Relaxed structures from a DFT study of Al(CH3)3 adsorbed on Rh(111) precovered with 7.0 CH3 per nm²

They can include metastable forms and reference structures, such as a clean host or a free molecule. Learned potentials proposed many of the starting structures, and made any amorphous part.

A slab (AlC10H30Rh64), relaxed in rev-vdW-DF2 with the first 32 atoms held:
105
Lattice="10.7803 0 0 -5.3901 9.336 0 0 0 25" pbc="T T F"
Rh 0 1.556 6
Rh 2.695 1.556 6
Rh 5.39 1.556 6
Rh 8.085 1.556 6
Rh -1.347 3.89 6
Rh 1.347 3.89 6
Rh 4.043 3.89 6
Rh 6.738 3.89 6
Rh -2.695 6.224 6
Rh 0 6.224 6
Rh 2.695 6.224 6
Rh 5.39 6.224 6
Rh -4.043 8.558 6
Rh -1.348 8.558 6
Rh 1.348 8.558 6
Rh 4.043 8.558 6
Rh 1.347 0.778 8.2
Rh 4.043 0.778 8.2
Rh 6.738 0.778 8.2
Rh 9.433 0.778 8.2
Rh 0 3.112 8.2
Rh 2.695 3.112 8.2
Rh 5.39 3.112 8.2
Rh 8.085 3.112 8.2
Rh -1.347 5.446 8.2
Rh 1.347 5.446 8.2
Rh 4.043 5.446 8.2
Rh 6.738 5.446 8.2
Rh -2.695 7.78 8.2
Rh 0 7.78 8.2
Rh 2.695 7.78 8.2
Rh 5.39 7.78 8.2
Rh 5.397 0.008 10.325
Rh -0.009 0.014 10.447
Rh 8.111 0.017 10.386
Rh -1.341 2.332 10.435
Rh 1.334 2.329 10.377
Rh 4.035 2.348 10.36
Rh 6.753 2.342 10.395
Rh -0.011 4.671 10.382
Rh 2.679 4.679 10.387
Rh 5.374 4.668 10.375
Rh 8.089 4.659 10.365
Rh -1.356 7.002 10.36
Rh 1.345 7 10.359
Rh 4.052 7.013 10.363
Rh 6.722 7.018 10.378
Rh -2.72 9.334 10.366
Rh 2.679 1.558 12.496
Rh 5.376 1.559 12.51
Rh 1.327 3.912 12.5
Rh 6.696 3.873 12.542
Rh 2.697 6.218 12.526
Rh 5.42 6.179 12.54
Rh -2.671 6.255 12.472
Rh -1.343 8.572 12.506
Rh 1.335 8.575 12.462
Rh -1.368 3.946 12.635
Rh 0.002 6.274 12.631
Rh -0.008 1.607 12.72
Rh 8.031 1.56 12.664
Rh 3.967 3.882 12.665
Rh -4.024 8.529 12.74
Rh 3.989 8.498 12.68
C 4.197 0.726 14.195
C 6.287 5.312 14.285
H 2.729 6.494 14.364
C 3.394 7.435 14.428
H 6.524 4.217 14.469
Al 10.655 0.017 14.619
H 3.285 1.206 14.599
H 5.053 1.315 14.598
H 0.969 3.181 14.563
C 0.202 6.829 14.647
C 7.578 1.443 14.706
C 0.546 2.172 14.74
C 3.716 3.799 14.744
C -1.518 4.334 14.693
H 7.136 5.861 14.694
H -2.692 7.695 14.711
H -1.104 9.062 14.663
H 0.72 7.788 14.809
H -1.987 5.296 14.914
H 5.409 5.475 14.924
C -3.622 8.25 14.893
H 7.122 0.483 14.987
H 6.906 2.253 15.025
H 2.876 3.168 15.05
H 4.229 7.057 15.036
H 8.667 3.535 15.144
H -0.516 4.361 15.126
H 0.781 6.034 15.14
H -0.791 6.89 15.113
H 2.77 8.088 15.053
H 8.525 1.555 15.245
H 4.638 3.381 15.173
H 3.546 4.801 15.16
H 1.358 1.644 15.271
H -0.284 2.331 15.442
H -4.251 7.578 15.496
H -3.327 9.105 15.526
C 4.8 9.258 16.551
H 9.216 0.363 16.806
H 4.786 8.218 16.915
H 0.172 0.456 17.142

A slab (AlC10H30Rh64), relaxed in rev-vdW-DF2 with the first 32 atoms held:
105
Lattice="10.7803 0 0 -5.3901 9.336 0 0 0 25" pbc="T T F"
Rh 0 1.556 6
Rh 2.695 1.556 6
Rh 5.39 1.556 6
Rh 8.085 1.556 6
Rh -1.347 3.89 6
Rh 1.347 3.89 6
Rh 4.043 3.89 6
Rh 6.738 3.89 6
Rh -2.695 6.224 6
Rh 0 6.224 6
Rh 2.695 6.224 6
Rh 5.39 6.224 6
Rh -4.043 8.558 6
Rh -1.348 8.558 6
Rh 1.348 8.558 6
Rh 4.043 8.558 6
Rh 1.347 0.778 8.2
Rh 4.043 0.778 8.2
Rh 6.738 0.778 8.2
Rh 9.433 0.778 8.2
Rh 0 3.112 8.2
Rh 2.695 3.112 8.2
Rh 5.39 3.112 8.2
Rh 8.085 3.112 8.2
Rh -1.347 5.446 8.2
Rh 1.347 5.446 8.2
Rh 4.043 5.446 8.2
Rh 6.738 5.446 8.2
Rh -2.695 7.78 8.2
Rh 0 7.78 8.2
Rh 2.695 7.78 8.2
Rh 5.39 7.78 8.2
Rh 5.394 0.019 10.331
Rh 4.05 7.014 10.347
Rh 2.666 0 10.363
Rh 8.104 0.024 10.388
Rh 10.77 0.014 10.438
Rh -1.341 2.328 10.447
Rh 1.329 2.333 10.382
Rh 4.037 2.348 10.359
Rh 6.755 2.341 10.401
Rh -0.02 4.672 10.387
Rh 2.681 4.682 10.38
Rh 5.387 4.654 10.385
Rh 8.083 4.652 10.39
Rh -1.356 7.005 10.357
Rh 1.331 7.009 10.353
Rh 6.729 7.005 10.355
Rh 2.678 1.556 12.502
Rh 5.37 1.589 12.526
Rh 1.318 3.92 12.494
Rh -2.698 6.227 12.48
Rh 2.677 6.245 12.5
Rh 5.385 6.212 12.474
Rh -1.348 8.582 12.496
Rh 1.325 8.591 12.467
Rh -1.358 3.933 12.641
Rh 3.956 3.92 12.638
Rh 6.681 3.92 12.636
Rh -0.015 6.283 12.627
Rh 0.007 1.574 12.73
Rh 8.033 1.572 12.674
Rh -4.02 8.491 12.719
Rh 3.982 8.514 12.68
C 4.138 0.777 14.199
H 2.655 6.54 14.326
C 3.415 7.401 14.4
H 3.211 1.232 14.604
H 4.985 1.368 14.625
H 1.04 2.898 14.632
C 3.264 4.06 14.625
C 6.293 4.438 14.628
C 0.196 6.9 14.627
H -2.732 7.157 14.561
H -1.168 9.099 14.641
Al 5.325 9.228 14.622
C 7.644 1.344 14.722
C -1.309 4.264 14.706
C -3.574 7.856 14.745
C 0.57 1.935 14.841
H 2.199 4.323 14.762
H 5.751 5.391 14.756
H 0.712 7.865 14.77
H 4.24 6.922 14.949
H 7.111 0.41 14.957
H -1.827 5.192 14.968
H 7.061 2.191 15.097
H 3.449 3.105 15.134
H 5.683 3.648 15.082
H -0.283 4.334 15.074
H 7.252 4.52 15.14
H 3.845 4.847 15.117
H 0.782 6.123 15.141
H -0.791 6.967 15.104
H 2.871 8.066 15.087
H 8.611 1.33 15.239
H -1.823 3.411 15.16
H 6.48 7.251 15.309
H 1.368 1.379 15.374
H -3.158 8.623 15.425
H -0.244 2.135 15.552
C 4.949 8.985 16.56
H 9.427 0.175 16.882
H 4.834 7.932 16.858
H 0.392 0.063 17.152

A slab (AlC10H30Rh64), relaxed in rev-vdW-DF2 with the first 32 atoms held:
105
Lattice="10.7803 0 0 -5.3901 9.336 0 0 0 25" pbc="T T F"
Rh 0 1.556 6
Rh 2.695 1.556 6
Rh 5.39 1.556 6
Rh 8.085 1.556 6
Rh -1.347 3.89 6
Rh 1.347 3.89 6
Rh 4.043 3.89 6
Rh 6.738 3.89 6
Rh -2.695 6.224 6
Rh 0 6.224 6
Rh 2.695 6.224 6
Rh 5.39 6.224 6
Rh -4.043 8.558 6
Rh -1.348 8.558 6
Rh 1.348 8.558 6
Rh 4.043 8.558 6
Rh 1.347 0.778 8.2
Rh 4.043 0.778 8.2
Rh 6.738 0.778 8.2
Rh 9.433 0.778 8.2
Rh 0 3.112 8.2
Rh 2.695 3.112 8.2
Rh 5.39 3.112 8.2
Rh 8.085 3.112 8.2
Rh -1.347 5.446 8.2
Rh 1.347 5.446 8.2
Rh 4.043 5.446 8.2
Rh 6.738 5.446 8.2
Rh -2.695 7.78 8.2
Rh 0 7.78 8.2
Rh 2.695 7.78 8.2
Rh 5.39 7.78 8.2
Rh -1.349 7.003 10.327
Rh -0.006 0.011 10.416
Rh 2.681 0.012 10.382
Rh 5.392 0.024 10.362
Rh 8.082 0.032 10.377
Rh 1.327 2.333 10.377
Rh 4.042 2.338 10.365
Rh 6.742 2.331 10.409
Rh 9.435 2.327 10.449
Rh 8.083 4.643 10.379
Rh -0.01 4.658 10.38
Rh 2.69 4.686 10.359
Rh 5.399 4.661 10.371
Rh 1.356 7.013 10.357
Rh 4.05 7.003 10.379
Rh 6.724 7.013 10.369
Rh 2.673 1.546 12.502
Rh 1.326 3.927 12.519
Rh 4.001 3.899 12.509
Rh -2.691 6.225 12.458
Rh 0.003 6.237 12.501
Rh -1.351 8.566 12.498
Rh 1.348 8.579 12.527
Rh 3.994 8.552 12.505
Rh 8.042 1.587 12.649
Rh 6.689 3.929 12.604
Rh 5.362 6.221 12.553
Rh 5.341 1.56 12.665
Rh -1.343 3.946 12.657
Rh 2.693 6.266 12.656
Rh -3.993 8.512 12.727
Rh -0.007 1.544 12.774
C 2.718 3.361 14.171
C -0.019 7.74 14.165
C 6.16 4.905 14.416
H 1.815 3.906 14.541
H 5.57 5.873 14.498
H 2.674 2.34 14.578
H 0.006 6.726 14.614
H -0.894 8.259 14.603
H 0.88 8.264 14.569
Al 5.178 9.024 14.582
C 4.927 1.394 14.72
C 7.875 1.635 14.729
H 3.56 3.88 14.671
C -1.289 4.541 14.678
C 2.687 6.357 14.736
H -2.724 7.274 14.656
H 0.324 2.76 14.845
C -3.455 8.091 14.776
H 3.933 0.973 14.923
H 7.096 5.107 14.949
H -1.749 5.523 14.865
C 0.327 1.688 15.027
H 7.126 2.364 15.045
H 5.561 4.177 14.979
H 7.612 0.636 15.101
H 8.84 1.929 15.127
H -0.263 4.587 15.076
H 1.802 5.831 15.124
H 3.589 5.883 15.144
H 2.663 7.397 15.074
H 5.671 0.745 15.184
H 4.989 2.386 15.184
H -1.862 3.785 15.227
H -2.934 8.93 15.263
H 1.306 1.414 15.446
H -4.159 7.66 15.512
H -0.427 1.553 15.82
C 4.583 8.473 16.397
H 4.564 7.384 16.551
H 3.582 8.859 16.647
H 5.29 8.899 17.13

A slab (AlC10H30Rh64), relaxed in rev-vdW-DF2 with the first 32 atoms held:
105
Lattice="10.7803 0 0 -5.3901 9.336 0 0 0 25" pbc="T T F"
Rh 0 1.556 6
Rh 2.695 1.556 6
Rh 5.39 1.556 6
Rh 8.085 1.556 6
Rh -1.347 3.89 6
Rh 1.347 3.89 6
Rh 4.043 3.89 6
Rh 6.738 3.89 6
Rh -2.695 6.224 6
Rh 0 6.224 6
Rh 2.695 6.224 6
Rh 5.39 6.224 6
Rh -4.043 8.558 6
Rh -1.348 8.558 6
Rh 1.348 8.558 6
Rh 4.043 8.558 6
Rh 1.347 0.778 8.2
Rh 4.043 0.778 8.2
Rh 6.738 0.778 8.2
Rh 9.433 0.778 8.2
Rh 0 3.112 8.2
Rh 2.695 3.112 8.2
Rh 5.39 3.112 8.2
Rh 8.085 3.112 8.2
Rh -1.347 5.446 8.2
Rh 1.347 5.446 8.2
Rh 4.043 5.446 8.2
Rh 6.738 5.446 8.2
Rh -2.695 7.78 8.2
Rh 0 7.78 8.2
Rh 2.695 7.78 8.2
Rh 5.39 7.78 8.2
Rh 2.699 0.009 10.378
Rh 5.389 0.013 10.371
Rh 10.773 0.011 10.367
Rh -1.347 2.343 10.384
Rh 1.338 2.337 10.379
Rh 4.041 2.34 10.377
Rh 6.731 2.337 10.366
Rh -2.69 4.661 10.368
Rh 0.006 4.665 10.395
Rh 2.69 4.676 10.382
Rh 5.379 4.674 10.385
Rh -1.344 7.007 10.355
Rh 1.356 6.998 10.377
Rh 4.039 6.996 10.389
Rh 6.724 7.001 10.37
Rh 2.693 9.329 10.367
Rh 8.081 1.564 12.501
Rh 4.046 3.897 12.546
Rh 6.734 3.892 12.499
Rh -2.708 6.236 12.5
Rh -0.007 6.227 12.538
Rh -4.043 8.573 12.504
Rh 1.351 8.567 12.548
Rh 4.033 8.557 12.503
Rh -0.038 1.531 12.64
Rh 2.687 1.546 12.561
Rh 5.428 1.585 12.648
Rh -1.367 3.916 12.642
Rh 1.323 3.895 12.56
Rh 5.419 6.234 12.635
Rh -1.368 8.583 12.554
Rh 2.711 6.237 12.673
C 2.663 3.065 14.201
C -0.097 7.805 14.188
H 2.643 2.034 14.643
H 1.778 3.6 14.63
H 3.567 3.565 14.627
H -0.133 6.774 14.617
H -0.993 8.337 14.609
H 0.793 8.306 14.638
C -0.309 1.177 14.683
C 5.717 1.759 14.712
C -1.581 4.212 14.698
C 5.934 6.258 14.671
C 2.692 6.302 14.759
H 7.01 6.449 14.827
H -1.914 5.231 14.949
H 0.001 0.158 14.955
H 6.643 1.25 15.024
H 9.422 1.329 14.978
H 5.78 2.816 15.018
H 8.461 3.492 15.082
H 5.662 5.293 15.123
H 1.716 5.957 15.128
H 5.317 7.077 15.084
H 2.872 7.332 15.1
H 4.852 1.284 15.202
H 0.327 1.901 15.215
H -0.603 4.027 15.168
H 3.478 5.651 15.157
H -3.113 8.844 15.454
C -3.029 8.687 16.547
H -1.984 8.405 16.758
H 2.179 0.332 17.017
H 4.251 8.712 17.031
Al 6.463 7.323 17.188
H -2.749 5.242 17.298
H 3.909 7.072 17.636
H 6.367 4.781 17.728
C 4.637 7.897 17.665
C 7.122 5.579 17.822
H 4.638 8.282 18.701
H 7.378 5.642 18.894
